Relaxed surfaces of MoGe2 (Pnma)

Miller indices refer to the conventional cell with roughly a = 6.3 Å, b = 3.5 Å, c = 8.6 Å. A slab's termination, or an adsorbate's site, needn't be the most stable one. Unless it was free, the lattice is the bulk crystal's, which may come from another functional.

A (102) slab with O added as an adsorbate (Ge48Mo24O), relaxed in RPBE with the first 48 atoms held:
73
Lattice="6.9984 0 0 0 15.5312 0 0 0 24.9885" pbc="T T F"
Ge 0.875 11.676 6.403
Ge 4.374 11.676 6.403
Ge 2.624 7.064 6.599
Ge 6.124 7.064 6.599
Ge 2.624 15.433 6.645
Ge 6.124 15.433 6.645
Ge 2.624 3.821 6.928
Ge 6.124 3.821 6.928
Mo 0.875 1.885 7.303
Mo 4.374 1.885 7.303
Mo 2.624 9.82 7.399
Mo 6.124 9.82 7.399
Mo 0.875 5.419 8
Mo 4.374 5.419 8
Mo 2.624 13.014 7.959
Mo 6.124 13.014 7.959
Ge 0.875 8.032 8.321
Ge 4.374 8.032 8.321
Ge 0.875 14.873 8.751
Ge 4.374 14.873 8.751
Ge 0.875 11.082 8.926
Ge 4.374 11.082 8.926
Ge 2.624 1.484 9.226
Ge 6.124 1.484 9.226
Ge 0.875 3.365 9.629
Ge 4.374 3.365 9.629
Ge 2.624 5.445 10.062
Ge 6.124 5.445 10.062
Ge 2.624 9.166 10.181
Ge 6.124 9.166 10.181
Ge 2.624 12.353 10.468
Ge 6.124 12.353 10.468
Mo 0.875 7.283 10.929
Mo 4.374 7.283 10.929
Mo 2.624 15.012 10.861
Mo 6.124 15.012 10.861
Mo 2.624 2.91 11.56
Mo 6.124 2.91 11.56
Mo 0.875 10.713 11.627
Mo 4.374 10.713 11.627
Ge 0.875 13.371 12.02
Ge 4.374 13.371 12.02
Ge 0.875 1.028 12.308
Ge 4.374 1.028 12.308
Ge 0.875 4.749 12.426
Ge 4.374 4.749 12.426
Ge 2.624 6.829 12.859
Ge 6.124 6.829 12.859
Ge 0.874 8.705 13.258
Ge 4.375 8.705 13.258
Ge 2.624 14.551 13.601
Ge 6.124 14.691 13.568
Ge 6.124 10.849 13.722
Ge 2.624 10.858 13.724
Ge 2.624 2.222 14.122
Ge 6.124 2.157 14.19
Mo 2.624 4.815 14.476
Mo 6.124 4.764 14.492
Mo 0.852 12.709 14.537
Mo 4.397 12.709 14.537
Mo 0.988 0.394 15.132
Mo 4.261 0.394 15.132
Mo 2.624 8.309 15.184
Mo 6.124 8.301 15.185
Ge 0.875 6.364 15.582
Ge 4.374 6.364 15.582
Ge 0.873 10.268 15.809
Ge 4.376 10.268 15.809
Ge 0.875 3.164 15.893
Ge 4.374 3.164 15.893
Ge 6.124 14.094 16.051
Ge 2.624 13.439 16.354
O 2.624 15.422 16.375

A (102) slab with O added as an adsorbate (Ge48Mo24O), relaxed in RPBE with the first 48 atoms held:
73
Lattice="6.9984 0 0 0 15.5312 0 0 0 24.9885" pbc="T T F"
Ge 0.875 11.676 6.403
Ge 4.374 11.676 6.403
Ge 2.624 7.064 6.599
Ge 6.124 7.064 6.599
Ge 2.624 15.433 6.645
Ge 6.124 15.433 6.645
Ge 2.624 3.821 6.928
Ge 6.124 3.821 6.928
Mo 0.875 1.885 7.303
Mo 4.374 1.885 7.303
Mo 2.624 9.82 7.399
Mo 6.124 9.82 7.399
Mo 0.875 5.419 8
Mo 4.374 5.419 8
Mo 2.624 13.014 7.959
Mo 6.124 13.014 7.959
Ge 0.875 8.032 8.321
Ge 4.374 8.032 8.321
Ge 0.875 14.873 8.751
Ge 4.374 14.873 8.751
Ge 0.875 11.082 8.926
Ge 4.374 11.082 8.926
Ge 2.624 1.484 9.226
Ge 6.124 1.484 9.226
Ge 0.875 3.365 9.629
Ge 4.374 3.365 9.629
Ge 2.624 5.445 10.062
Ge 6.124 5.445 10.062
Ge 2.624 9.166 10.181
Ge 6.124 9.166 10.181
Ge 2.624 12.353 10.468
Ge 6.124 12.353 10.468
Mo 0.875 7.283 10.929
Mo 4.374 7.283 10.929
Mo 2.624 15.012 10.861
Mo 6.124 15.012 10.861
Mo 2.624 2.91 11.56
Mo 6.124 2.91 11.56
Mo 0.875 10.713 11.627
Mo 4.374 10.713 11.627
Ge 0.875 13.371 12.02
Ge 4.374 13.371 12.02
Ge 0.875 1.028 12.308
Ge 4.374 1.028 12.308
Ge 0.875 4.749 12.426
Ge 4.374 4.749 12.426
Ge 2.624 6.829 12.859
Ge 6.124 6.829 12.859
Ge 0.875 8.711 13.254
Ge 4.374 8.711 13.268
Ge 2.62 14.625 13.574
Ge 6.128 14.625 13.574
Ge 2.627 10.848 13.735
Ge 6.121 10.849 13.735
Ge 2.617 2.154 14.136
Ge 6.13 2.154 14.137
Mo 2.617 4.762 14.505
Mo 6.131 4.762 14.505
Mo 0.875 12.703 14.516
Mo 4.374 12.724 14.527
Mo 0.875 0.372 15.076
Mo 4.373 0.431 15.21
Mo 2.604 8.322 15.181
Mo 6.144 8.322 15.182
Ge 4.374 6.425 15.547
Ge 0.875 6.367 15.611
Ge 0.875 10.313 15.835
Ge 0.875 3.096 15.918
Ge 4.374 3.423 15.918
Ge 4.374 10.299 15.851
Ge 2.598 14.02 16.101
Ge 6.149 14.02 16.1
O 4.374 1.718 16.68

A (102) slab with O added as an adsorbate (Ge48Mo24O), relaxed in RPBE with the first 48 atoms held:
73
Lattice="6.9984 0 0 0 15.5312 0 0 0 24.9885" pbc="T T F"
Ge 0.875 11.676 6.403
Ge 4.374 11.676 6.403
Ge 2.624 7.064 6.599
Ge 6.124 7.064 6.599
Ge 2.624 15.433 6.645
Ge 6.124 15.433 6.645
Ge 2.624 3.821 6.928
Ge 6.124 3.821 6.928
Mo 0.875 1.885 7.303
Mo 4.374 1.885 7.303
Mo 2.624 9.82 7.399
Mo 6.124 9.82 7.399
Mo 0.875 5.419 8
Mo 4.374 5.419 8
Mo 2.624 13.014 7.959
Mo 6.124 13.014 7.959
Ge 0.875 8.032 8.321
Ge 4.374 8.032 8.321
Ge 0.875 14.873 8.751
Ge 4.374 14.873 8.751
Ge 0.875 11.082 8.926
Ge 4.374 11.082 8.926
Ge 2.624 1.484 9.226
Ge 6.124 1.484 9.226
Ge 0.875 3.365 9.629
Ge 4.374 3.365 9.629
Ge 2.624 5.445 10.062
Ge 6.124 5.445 10.062
Ge 2.624 9.166 10.181
Ge 6.124 9.166 10.181
Ge 2.624 12.353 10.468
Ge 6.124 12.353 10.468
Mo 0.875 7.283 10.929
Mo 4.374 7.283 10.929
Mo 2.624 15.012 10.861
Mo 6.124 15.012 10.861
Mo 2.624 2.91 11.56
Mo 6.124 2.91 11.56
Mo 0.875 10.713 11.627
Mo 4.374 10.713 11.627
Ge 0.875 13.371 12.02
Ge 4.374 13.371 12.02
Ge 0.875 1.028 12.308
Ge 4.374 1.028 12.308
Ge 0.875 4.749 12.426
Ge 4.374 4.749 12.426
Ge 2.624 6.829 12.859
Ge 6.124 6.829 12.859
Ge 0.875 8.702 13.247
Ge 4.374 8.706 13.255
Ge 2.637 14.616 13.587
Ge 6.112 14.617 13.587
Ge 2.615 10.82 13.718
Ge 6.133 10.821 13.718
Ge 2.551 2.17 14.245
Ge 6.196 2.17 14.245
Mo 2.638 4.808 14.49
Mo 6.11 4.808 14.49
Mo 4.374 12.637 14.456
Mo 0.875 12.717 14.55
Mo 4.373 0.356 15.102
Mo 2.62 8.317 15.175
Mo 6.128 8.317 15.175
Mo 0.875 0.36 15.471
Ge 0.875 6.379 15.58
Ge 4.374 6.404 15.574
Ge 0.875 10.274 15.832
Ge 4.374 10.304 15.82
Ge 4.374 3.101 15.88
Ge 0.875 3.496 16.096
Ge 2.741 13.861 16.099
Ge 6.006 13.86 16.098
O 0.872 0.695 17.149
